Relaxed crystal structures

Ag2HgO2 (C2/c), relaxed in r2SCAN:
{"group": "C2/c", "cell": {"a": 8.45, "b": 9.841, "c": 6.159, "beta": 135.22}, "sites": [["Hg", "4e", 0, 0.6471, 0.25], ["Ag", "4a", 0, 0, 0], ["Ag", "4d", 0.25, 0.25, 0.5], ["O", "8f", 0.2262, 0.1565, 0.1753]]}
